Relaxed structures: Ag3Hf on amorphous ZrO2

The learned potential PET-MAD made the oxide and the electrode by melting and quenching. DFT then relaxed the atoms toward forces of 0.1 eV/Å.

A periodic stack of oxide and electrode (Ag50Hf16O84Zr42), relaxed in r2SCAN:
192
Lattice="10.5 0 0 0 10.5 0 0 0 26.9018" pbc="T T T"
Zr 3.541 2.7 0.093
O 6.788 5.566 0.066
Zr 1.165 6.121 0.289
Zr 9.532 9.493 0.699
Zr 10.179 2.503 0.834
O 8.173 7.809 0.792
Zr 6.909 1.217 1.043
O 0.589 4.375 1.075
O 3.594 0.44 1.171
O 0.41 0.541 1.229
O 5.38 2.849 1.204
O 0.361 7.886 1.206
O 5.112 8.205 1.322
O 8.116 2.975 1.415
Zr 6.838 4.578 1.842
O 7.814 10.03 1.788
O 4.911 5.667 1.865
O 2.747 2.821 2.003
O 2.202 6.154 2.162
Zr 7.151 8.14 2.447
Zr 2.047 0.232 2.459
O 2.685 8.788 2.467
O 0.036 2.667 2.939
O 7.649 6.108 2.871
Zr 3.967 7.227 2.868
O 6.028 1.064 2.99
Zr 1.435 4.248 3.126
Zr 0.916 7.691 3.248
Zr 4.497 2.606 3.258
O 0.044 5.825 3.506
O 8.872 8.219 3.558
O 0.596 9.721 3.594
O 6.066 3.947 3.664
O 3.075 1.083 3.995
O 5.604 7.899 3.975
O 8.697 0.84 4.068
O 3.284 4.159 4.138
O 2.582 7.157 4.512
Zr 8.896 6.322 4.605
Zr 6.766 0.779 4.916
Zr 9.679 2.544 4.888
O 8.61 4.349 4.879
O 0.939 3.752 5.115
Zr 9.681 9.806 5.093
O 5.139 2.149 5.237
O 0.03 7.751 5.413
O 7.685 9.457 5.631
Zr 6.522 4.075 5.661
O 7.073 6.31 5.737
O 5.259 10.101 5.85
Zr 3.553 0.699 5.915
O 7.651 2.301 5.933
O 10.4 0.98 5.955
Zr 6.029 8.101 6.025
Zr 2.811 4.179 6.159
O 2.267 9.728 6.221
O 4.767 4.589 6.449
Zr 2.286 7.759 6.422
O 4.247 7.652 6.728
O 2.792 2.321 6.832
O 2.052 5.793 7.29
Ag 9.74 7.519 7.701
Ag 0.759 0.754 8.132
Ag 7.733 5.772 8.338
Ag 8.04 3.014 8.36
Ag 0.266 3.371 8.454
Ag 8.851 10.042 8.756
Ag 5.404 4.032 8.94
Ag 3.649 1.927 8.963
Hf 1.363 5.926 9.23
Ag 4.437 6.889 9.222
Ag 6.73 8.319 9.157
Ag 1.082 8.803 9.25
Ag 6.414 1.401 9.888
Ag 4.567 9.892 10.27
Ag 9.622 1.607 10.496
Hf 9.253 4.591 10.505
Hf 9.224 7.526 10.451
Ag 1.979 0.614 10.635
Ag 1.521 3.423 10.95
Ag 6.487 5.584 10.909
Ag 2.696 7.971 11.238
Ag 3.609 5.38 11.329
Ag 7.745 9.78 11.312
Hf 4.346 2.667 11.584
Ag 0.101 9.481 11.964
Ag 7.242 3.087 12.195
Hf 0.728 6.165 12.198
Hf 5.612 7.87 12.511
Ag 5.959 0.576 12.881
Ag 3.402 9.964 12.969
Ag 9.952 3.589 13.105
Hf 8.276 6.073 13.135
Ag 8.878 1.079 13.173
Ag 1.316 1.396 13.199
Ag 2.485 4.116 13.513
Hf 5.353 4.619 13.7
Hf 3.229 7.176 14.2
Hf 7.914 9.06 14.168
Ag 0.303 8.162 14.299
Ag 4.018 1.95 14.435
Ag 0.474 5.361 14.987
Hf 6.139 6.766 15.236
Ag 8.117 4.183 15.291
Hf 5.146 9.52 15.41
Ag 10.048 0.204 15.515
Hf 6.831 1.596 15.534
Ag 2.242 10.129 15.476
Ag 1.314 2.645 15.679
Ag 8.931 6.931 15.934
Ag 3.161 5.017 16.036
Ag 5.569 3.89 16.709
Ag 1.502 7.415 16.707
Hf 4.061 1.393 17.129
Ag 7.793 9.883 17.054
Ag 9.184 2.213 17.223
Ag 4.189 7.258 17.344
Ag 0.426 4.605 17.713
Ag 7.013 7.33 17.916
Hf 8.07 4.66 18.221
Ag 1.303 1.754 18.268
Ag 5.275 9.569 18.303
Ag 2.504 9.67 18.284
Ag 10.261 9.973 18.318
Ag 3.178 3.779 18.437
Ag 9.875 7.302 18.457
Hf 6.74 1.58 18.814
O 6.827 3.485 19.652
O 8.599 5.223 20.193
O 4.858 5.611 20.18
O 5.784 0.451 20.364
O 8.128 1.459 20.611
Zr 0.252 5.515 20.715
Zr 6.752 6.502 20.698
O 1.372 7.215 20.824
O 3.614 2.275 20.887
O 7.28 8.375 20.875
O 10.42 3.355 21.019
Zr 5.066 3.683 20.967
O 2.168 4.759 20.976
Zr 0.972 9.247 21.101
Zr 8.387 3.334 21.323
Zr 3.942 0.223 21.432
Zr 3.379 6.575 21.366
O 3.166 8.881 21.393
O 1.634 0.653 21.474
Zr 7.419 10.258 21.53
Zr 1.757 2.728 21.646
O 9.516 9.596 21.71
O 6.833 4.767 21.978
O 5.3 7.144 22.099
O 5.931 2.485 22.606
O 4.21 4.565 22.573
O 10.126 5.681 22.589
O 5.627 10.062 22.822
O 3.45 1.025 23.27
O 8.832 3.254 23.309
O 2.962 6.683 23.312
O 0.88 8.745 23.303
O 7.958 0.366 23.533
O 1.688 3.291 23.6
Zr 5.681 8.139 23.759
Zr 9.48 9.405 23.762
Zr 6.229 4.248 23.939
O 7.75 8.122 23.882
O 10.431 0.695 24.344
Zr 5.329 1.266 24.311
Zr 3.094 4.759 24.319
Zr 9.891 4.894 24.432
O 7.879 5.406 24.521
O 4.021 8.973 24.588
O 5.045 5.768 24.725
Zr 2.2 8.009 24.662
Zr 1.917 1.031 24.778
Zr 8.729 1.845 24.809
O 4.432 3.207 24.849
O 6.821 2.539 25.112
O 1.405 5.897 25.066
O 3.833 1.023 25.719
O 9.45 8.813 25.734
O 9.794 3.291 25.77
Zr 7.978 7.079 25.827
O 5.959 7.853 25.824
O 1.956 9.77 25.764
O 9.764 6.108 26.134
O 5.978 0.187 26.417
O 1.645 2.245 26.359
O 3.276 4.763 26.541
O 3.043 7.468 26.566
Zr 4.177 9.56 26.716
O 8.772 0.99 26.768
Zr 4.856 6.315 26.79

A periodic stack of oxide and electrode (Ag50Hf16O84Zr42), relaxed in r2SCAN:
192
Lattice="10.5 0 0 0 10.5 0 0 0 26.5404" pbc="T T T"
Zr 6.794 0.873 0.045
O 7.87 9.596 0.114
O 2.804 1.694 0.207
Zr 9.339 2.931 0.695
O 0.407 4.614 0.917
O 2.719 6.582 0.878
Zr 1.679 8.405 1.168
O 6.121 4.812 1.43
O 5.476 1.484 1.502
O 10.451 7.059 1.487
Zr 8.852 8.465 1.489
O 0.108 9.682 1.602
O 8.105 1.477 1.688
Zr 4.177 5.378 1.747
O 3.223 10.027 1.669
O 0.281 2.118 1.771
O 3.067 3.64 1.901
O 8.619 4.463 1.911
Zr 3.475 1.671 2.227
O 7.841 7.116 2.704
Zr 10.293 5.448 2.844
O 5.887 9.585 2.908
Zr 10.338 0.643 3.005
O 4.445 7.041 3.056
O 8.482 9.73 3.097
O 2.068 8.171 3.171
Zr 6.884 0.937 3.317
Zr 7.117 4.947 3.274
O 1.91 1.064 3.486
Zr 3.976 9.077 3.506
O 1.316 4.6 3.732
O 4.905 4.683 3.778
O 4.686 1.325 3.957
O 6.874 2.999 4.049
Zr 7.035 8.376 4.22
O 10.355 6.927 4.333
O 8.959 1.486 4.376
O 8.945 4.758 4.353
O 6.863 6.302 4.906
O 0.256 10.066 4.935
Zr 4.679 6.347 5.087
Zr 1.314 8.097 5.13
O 5.146 8.294 5.132
O 7.031 10.427 5.15
Zr 5.102 2.98 5.157
O 2.847 9.591 5.201
Zr 2.019 0.984 5.55
O 2.639 6.379 5.524
O 0.59 2.497 5.572
O 3.089 2.829 5.558
Zr 1.732 4.404 5.606
Zr 9.161 3.114 5.74
O 8.465 8.317 5.667
Zr 8.886 10.316 5.912
Zr 9.033 6.312 6.029
O 5.008 4.802 6.404
O 10.463 4.814 6.42
O 6.071 2.464 6.794
O 7.953 4.508 6.785
O 0.257 7.561 6.832
O 8.895 1.575 7.121
Hf 6.288 4.131 7.8
Ag 1.775 0.335 8.323
Ag 3.568 2.563 8.282
Ag 5.144 0.224 8.461
Ag 0.904 3.084 8.623
Hf 10.426 8.417 8.552
Hf 9.559 0.944 8.894
Ag 3.007 5.258 8.915
Ag 7.971 6.833 8.866
Ag 7.688 9.478 9.292
Ag 3.384 8.789 9.445
Ag 10.114 5.293 9.686
Ag 5.283 6.602 9.705
Ag 6.851 1.792 10.14
Ag 7.512 4.57 10.398
Hf 3.485 1.166 10.619
Ag 1.563 7.002 10.589
Hf 4.791 3.926 10.837
Ag 1.039 9.966 10.838
Ag 1.739 3.819 11.038
Ag 9.458 2.744 11.071
Ag 5.638 9.705 11.141
Ag 9.517 8.037 11.233
Hf 7.052 7.053 12.039
Ag 3.859 7.82 12.077
Hf 8.344 10.447 12.079
Ag 1.049 1.533 12.555
Hf 9.956 5.568 12.598
Ag 5.889 1.552 12.772
Ag 2.302 5.673 12.95
Ag 3.434 2.899 13.103
Ag 7.321 4.186 13.066
Ag 1.196 8.394 13.119
Ag 3.322 10.393 13.144
Ag 4.991 5.549 13.165
Ag 9.289 2.415 13.808
Hf 5.835 8.854 14.015
Hf 8.782 8.11 14.264
Ag 0.093 10.434 14.641
Ag 1.274 3.998 14.802
Ag 7.752 0.295 14.905
Ag 9.191 4.925 15.203
Ag 0.765 6.783 15.248
Hf 3.588 6.947 15.254
Ag 4.991 1.081 15.369
Ag 4.334 4.011 15.447
Hf 6.636 6.058 15.409
Ag 2.26 1.613 15.471
Ag 7.095 2.972 15.571
Ag 2.903 9.5 15.687
Ag 10.133 2.382 16.562
Ag 6.721 8.735 16.687
Ag 9.114 7.071 17.151
Ag 9.342 9.867 17.185
Hf 0.681 5.1 17.534
Ag 6.761 0.898 17.645
Ag 3.617 5.532 17.706
Ag 2.755 2.982 17.831
Ag 8.235 4.419 17.777
Hf 1.449 8.194 17.865
Hf 3.95 0.362 18.021
Ag 4.274 8.179 17.961
Ag 1.157 0.573 18.127
Hf 5.528 3.455 18.096
Ag 6.326 6.325 18.258
Ag 9.113 1.566 18.98
O 0.584 4.651 19.463
O 7.543 8.61 19.473
O 4.19 0.518 20.008
O 1.223 8.142 19.969
Zr 9.411 8.437 19.986
O 5.551 3.26 20.057
Zr 2.173 6.084 20.153
Zr 5.919 9.404 20.301
O 8.373 3.428 20.411
Zr 3.626 2.638 20.576
O 9.033 6.52 20.841
Zr 2.573 9.654 20.844
O 9.317 10.252 20.841
O 3.584 7.226 21.029
Zr 9.888 4.585 21.079
O 2.239 1.333 21.446
O 2.862 4.324 21.374
O 6.598 0.356 21.53
Zr 6.83 3.545 21.728
O 0.882 5.963 21.755
O 6.536 7.983 21.828
O 6.207 5.446 21.975
O 4.369 9.464 21.952
Zr 4.875 7.017 22.52
O 1.321 9.667 22.536
Zr 8.449 0.056 22.593
O 4.945 2.463 22.55
O 0.347 3.441 22.708
Zr 8.058 6.682 22.672
O 8.487 4.59 22.759
O 9.09 8.572 22.937
O 7.754 2.096 22.959
Zr 5.238 0.423 23.139
Zr 1.918 4.991 23.199
Zr 1.49 1.376 23.255
O 10.006 1 23.584
O 4.003 5.369 23.721
O 2.235 7.108 23.663
Zr 0.528 8.18 23.753
O 9.941 6.413 23.976
O 3.17 0.423 24.056
Zr 9.158 3.037 24.099
O 6.849 10.001 24.063
O 2.509 3.08 24.19
O 6.941 6.666 24.343
O 4.746 8.058 24.298
Zr 4.583 3.395 24.52
O 6.399 4.06 24.763
O 5.234 1.474 25.134
O 1.562 5.324 25.291
Zr 3.464 6.742 25.413
Zr 6.555 8.364 25.46
O 0.234 2.723 25.581
O 8.166 2.059 25.709
O 8.852 4.549 25.688
O 0.318 8.13 25.764
Zr 3.65 0.011 26.011
Zr 10.203 6.119 26.019
O 2.75 8.715 25.96
Zr 6.929 5.386 26.126
O 3.898 4.491 26.188
O 5.407 9.731 26.42
Zr 1.91 3.57 26.48
O 5.34 6.778 26.463
O 8.195 7.042 26.494

A periodic stack of oxide and electrode (Ag50Hf16O84Zr42), relaxed in r2SCAN:
192
Lattice="10.5 0 0 0 10.5 0 0 0 26.8483" pbc="T T T"
Zr 7.285 9.41 0.034
Zr 3.625 4.011 0.153
Zr 7.121 1.993 0.345
O 5.505 5.137 0.275
O 8.997 3.269 0.359
O 1.434 8.149 0.499
O 0.504 0.762 0.788
O 9.406 8.874 0.821
O 2.615 5.575 0.996
O 5.771 0.19 1.09
O 8.247 0.51 1.169
O 3.033 10.296 1.242
Zr 5.765 6.739 1.507
O 7.892 5.578 1.617
O 0.88 3.309 1.66
O 10.477 5.855 1.739
O 4.339 8.101 1.718
O 6.992 8.41 2
Zr 2.19 1.604 2.101
O 6.921 3.016 2.093
O 3.623 3.451 2.237
Zr 9.029 7.286 2.173
Zr 2.279 8.578 2.297
Zr 9.761 0.002 2.393
Zr 9.139 3.865 2.472
Zr 1.887 4.838 2.905
Zr 5.286 9.748 2.965
O 0.024 8.445 3.105
O 1.365 10.426 3.071
O 3.952 1.08 3.226
O 9.657 1.943 3.184
Zr 5.366 2.589 3.288
O 5.611 6.058 3.338
O 2.229 6.823 3.407
O 6.319 0.83 3.942
O 3.597 9.216 3.912
O 0.089 4.449 4.012
O 1.786 2.249 4.117
O 8.403 6.98 4.128
O 8.845 10.006 4.166
O 8.194 4.046 4.307
O 6.237 8.874 4.704
O 2.775 4.826 4.831
Zr 2.513 0.286 4.908
O 5.421 3.449 5.021
Zr 6.199 6.865 5.003
Zr 10.355 2.392 5.152
Zr 10.344 8.891 5.202
Zr 9.281 5.554 5.343
O 0.304 6.884 5.517
Zr 2.564 6.883 5.463
Zr 7.401 10.446 5.474
O 0.438 0.483 5.598
O 1.86 8.883 5.629
O 8.146 1.826 5.808
O 4.471 6.887 5.946
O 3.584 1.363 6.144
Zr 3.385 3.357 6.178
O 7.297 5.568 6.209
Zr 7.08 3.498 6.337
O 1.338 3.047 6.57
O 9.516 3.913 6.631
O 8.769 9.054 6.588
O 5.126 3.45 7.425
Hf 0.553 4.075 8.047
Ag 0.713 7.168 8.134
Ag 2.985 5.633 8.345
Ag 6.831 0.776 8.436
Ag 1.053 10.226 8.412
Hf 8.837 9.075 8.561
Ag 3.946 0.541 8.822
Ag 6.164 5.928 8.77
Ag 5.815 8.756 8.817
Ag 8.908 5.946 9.029
Ag 9.52 1.468 9.298
Hf 4.612 3.412 9.325
Ag 2.907 8.433 9.372
Ag 7.592 3.427 9.454
Ag 1.843 2.307 9.906
Ag 10.05 3.95 10.822
Ag 4.495 6.668 10.761
Ag 0.012 7.397 10.795
Ag 7.54 7.613 10.776
Ag 5.869 1.428 10.942
Ag 2.423 4.831 11.056
Hf 0.512 10.328 11.199
Ag 3.226 0.423 11.534
Ag 8.109 10.243 11.471
Ag 6.076 4.579 11.578
Ag 5.33 9.234 11.633
Hf 2.456 8.009 12.277
Ag 7.764 2.544 12.521
Ag 4.022 2.937 12.46
Ag 8.505 5.635 12.464
Hf 1.19 2.742 12.857
Ag 0.705 5.773 13.09
Hf 6.174 7.05 13.252
Hf 9.727 8.444 13.268
Ag 9.626 0.851 13.596
Hf 3.526 5.516 13.811
Hf 5.542 0.911 13.86
Hf 1.915 0.049 14.019
Ag 9.391 3.796 14.324
Ag 4.242 8.738 14.421
Hf 6.158 4.07 14.506
Ag 7.315 9.249 14.916
Ag 1.521 7.764 15.059
Hf 3.21 2.738 15.178
Ag 8.121 6.374 15.243
Hf 7.894 1.62 15.675
Ag 1.178 4.801 15.654
Ag 5.239 6.567 15.933
Ag 10.028 9.764 15.852
Hf 0.418 1.956 16.203
Ag 3.774 0.195 16.316
Ag 5.468 2.426 16.893
Ag 9.069 4.253 17.038
Ag 9.849 7.341 17.219
Ag 3.704 4.621 17.271
Ag 2.004 6.796 17.548
Ag 6.291 10.347 17.582
Ag 6.539 4.888 17.674
Ag 7.13 7.702 17.745
Ag 4.295 8.425 17.737
Hf 1.566 9.713 17.956
Ag 2.646 1.976 18.099
Ag 0.956 4.102 18.346
Ag 8.929 9.967 18.352
Ag 7.726 2.153 18.51
Ag 10.411 1.637 19.114
O 1.291 6.043 19.761
O 1.862 9.583 19.915
O 3.837 4.258 20.115
O 4.301 1.125 20.294
O 4.029 7.575 20.414
O 6.692 3.188 20.511
Zr 4.11 9.607 20.496
O 9.613 8.2 20.605
Zr 3.036 5.973 20.814
Zr 4.73 2.847 21.103
O 9.465 4.626 21.11
Zr 0 6.41 21.226
Zr 0.234 9.92 21.19
O 5.909 9.31 21.521
Zr 7.734 8.31 21.65
O 1.219 1.275 21.718
O 6.8 6.238 21.696
Zr 7.618 4.188 21.83
Zr 0.175 2.998 21.89
O 1.318 4.694 22.14
O 1.63 7.316 22.099
O 8.762 10.015 22.342
O 3.472 9.894 22.509
O 3.835 5.495 22.658
O 8.885 2.629 22.839
O 9.154 6.999 22.786
O 3.617 2.609 22.854
O 5.936 3.934 22.943
O 0.916 9.751 23.106
O 6.453 1.062 23.252
Zr 5.626 6.27 23.339
Zr 2.248 0.91 23.504
O 6.921 8.206 23.582
Zr 5.302 9.677 23.603
O 4.297 7.833 23.799
Zr 2.199 8.149 23.828
Zr 8.424 0.788 23.907
O 1.21 2.691 23.915
Zr 2.457 4.42 23.884
Zr 5.423 2.56 24.424
O 4.183 0.849 24.525
O 7.228 5.748 24.491
Zr 8.706 7.358 24.685
O 2.227 6.313 24.792
O 4.141 4.119 25.013
O 0.326 7.863 25.066
O 10.134 1.076 25.223
O 8.776 9.371 25.199
O 2.198 9.957 25.242
O 7.072 3.304 25.496
O 7.235 0.711 25.613
O 5.419 9.376 25.724
O 1.525 4.259 25.929
O 9.516 5.812 25.896
Zr 0.231 9.677 26.101
Zr 7.625 5.048 26.402
Zr 0.448 2.572 26.48
Zr 0.989 6.284 26.535
O 7.322 7.329 26.52
Zr 4.147 0.286 26.55
O 5.065 2.235 26.615
O 2.564 2.111 26.84

A periodic stack of oxide and electrode (Ag50Hf16O84Zr42), relaxed in r2SCAN:
192
Lattice="10.5 0 0 0 10.5 0 0 0 26.7013" pbc="T T T"
O 6.198 3.763 0.083
Zr 7.308 8.62 0.071
Zr 3.701 9.47 0.061
O 8.746 3.075 0.235
Zr 7.811 5.213 0.162
O 8.195 10.441 0.217
Zr 6.955 1.77 0.354
Zr 4.316 5.864 0.472
O 2.322 6.019 0.616
O 10.49 1.264 0.984
O 8.367 7.199 1.196
O 2.687 0.136 1.271
O 0.718 3.717 1.264
O 3.974 7.876 1.314
O 0.113 9.031 1.344
O 5.399 1.352 1.656
O 3.606 4.111 1.709
O 0.331 6.469 1.907
O 6.264 8.998 1.96
O 8.166 4.601 2.142
O 5.603 6.038 2.147
O 7.82 1.702 2.293
Zr 9.48 2.924 2.252
Zr 1.081 0.212 2.435
Zr 1.789 5.072 2.445
Zr 4.136 2.424 2.786
Zr 9.541 7.767 2.881
Zr 6.843 0.077 3.157
Zr 4.874 7.804 3.151
O 8.631 9.57 3.388
O 2.401 1.544 3.49
Zr 6.818 5.146 3.524
O 10.288 1.501 3.595
O 0.07 4.125 3.667
O 3.035 6.501 3.657
O 5.518 3.581 3.816
O 0.61 9.354 3.976
O 8.083 6.715 4.128
O 3.522 9.046 4.17
O 5.236 1.053 4.264
O 2.7 3.988 4.288
O 0.194 6.791 4.49
O 6.081 9.01 4.519
Zr 1.896 7.949 4.849
Zr 1.115 2.664 4.862
O 5.536 6.374 4.864
O 7.776 0.961 5.011
O 7.891 4.019 4.96
Zr 9.556 10.462 5.153
Zr 9.587 5.25 5.365
Zr 6.465 2.48 5.47
Zr 3.829 5.193 5.473
Zr 4.598 10.087 5.735
Zr 7.011 7.619 5.944
O 0.487 1.115 5.978
O 0.237 3.942 6.231
O 8.663 8.877 6.173
O 5.06 3.794 6.333
O 2.78 6.765 6.308
O 5.184 1.239 6.818
O 8.626 6.389 6.764
O 5.538 8.729 6.943
Ag 1.536 9.834 7.115
Ag 2.154 3.947 7.669
Hf 9.601 7.891 7.789
Ag 10.139 2.175 8.039
Hf 4.647 2.767 8.049
Ag 7.964 0.112 8.119
Hf 2.318 7.496 8.15
Ag 7.558 2.947 8.436
Ag 6.811 5.902 8.683
Ag 3.569 0.115 8.804
Hf 5.204 8.226 8.913
Ag 4.137 5.469 9.039
Ag 0.653 5.454 9.361
Ag 10.273 10.355 9.454
Ag 1.875 2.099 9.705
Ag 6.148 0.815 9.973
Hf 7.733 8.608 10.401
Ag 9.68 3.111 10.633
Ag 5.964 3.642 10.568
Ag 8.661 5.82 10.623
Ag 0.055 7.842 10.619
Hf 2.051 9.884 10.949
Ag 2.999 7.109 11.029
Ag 3.064 4.254 11.242
Ag 4.811 9.392 11.419
Hf 5.844 6.431 11.645
Hf 4.055 1.65 11.696
Ag 1.189 2.067 12.349
Hf 0.488 5.181 12.34
Ag 9.602 10.209 12.273
Ag 7.214 1.393 12.53
Hf 7.963 4.286 12.823
Ag 1.325 7.984 13.013
Ag 5.19 3.726 13.245
Ag 6.883 9.025 13.227
Hf 8.843 7.197 13.289
Ag 2.445 0.047 13.72
Ag 3.232 5.604 13.683
Ag 4.131 8.147 13.781
Ag 9.515 2.171 14.034
Ag 5.154 0.522 14.215
Ag 1.304 3.706 14.609
Hf 6.478 5.967 14.916
Ag 10.435 9.384 14.868
Ag 1.039 6.528 15.242
Ag 3.7 2.564 15.315
Hf 6.87 2.889 15.341
Hf 9.292 4.979 15.312
Hf 7.978 0.18 15.48
Ag 1.016 1.167 15.926
Ag 5.825 8.774 15.863
Ag 3.623 6.922 16.34
Hf 8.61 7.817 16.398
Ag 3.257 9.874 16.389
Ag 5.378 1.029 17.059
Ag 2.281 4.566 17.078
Ag 5.045 4.183 17.279
Ag 1.195 8.351 17.283
Ag 10.278 3.133 17.442
Ag 7.819 4.752 17.674
Ag 5.968 6.854 17.796
Ag 9.786 10.332 17.801
Ag 2.822 1.932 17.898
Ag 7.84 1.858 17.89
Ag 10.423 5.95 17.915
Ag 7.154 9.425 18.188
O 0.556 9.778 20.022
O 5.54 7.061 20.063
O 0.744 2.742 20.17
O 7.887 5.47 20.218
O 7.469 2.019 20.263
O 3.111 1.047 20.4
O 0.363 6.366 20.41
O 5.863 9.971 20.514
Zr 7.749 0.056 20.723
O 3.019 7.918 20.727
O 5.056 4.078 20.757
Zr 7.103 3.761 21.004
Zr 0.963 0.978 21.083
Zr 0.419 4.491 21.092
Zr 4.169 6.162 21.139
Zr 7.306 7.095 21.067
Zr 0.984 8.191 21.075
Zr 4.04 9.838 21.314
O 2.571 4.63 21.45
O 8.571 8.726 21.425
Zr 3.665 2.739 21.479
O 9.543 0.938 21.785
O 9.04 3.906 22.037
O 2.111 9.77 22.305
O 5.869 6.2 22.411
O 1.878 2.138 22.579
O 4.425 1.035 22.654
O 7.267 0.101 22.824
O 6.745 3.025 22.869
O 8.377 6.756 23.007
O 0.601 5.036 23.053
O 3.422 6.705 23.064
O 0.342 8.224 23.058
O 4.79 8.9 23.056
Zr 8.525 1.812 23.374
O 3.955 3.511 23.395
Zr 8.853 8.83 23.532
Zr 2.466 5.032 23.862
Zr 9.188 5.127 23.857
Zr 2.373 8.428 24.035
Zr 5.617 0.067 24.204
Zr 5.449 7.098 24.273
O 9.407 0.122 24.384
Zr 2.8 1.713 24.375
O 9.652 3.076 24.453
Zr 5.711 3.527 24.635
O 6.928 8.631 24.57
O 7.382 4.846 24.789
O 3.372 10.232 24.788
O 1.588 6.581 24.895
O 7.079 1.664 24.968
O 4.493 5.247 25.138
O 2.017 3.544 25.231
O 4.649 1.879 25.28
O 1.101 1.148 25.417
O 3.948 7.797 25.42
O 9.368 8.306 25.633
O 9.71 5.506 25.912
O 1.501 8.897 25.903
Zr 0.299 2.888 26.147
O 5.61 10.009 26.249
Zr 10.247 10.187 26.236
O 6.288 6.734 26.304
Zr 0.538 7.077 26.619
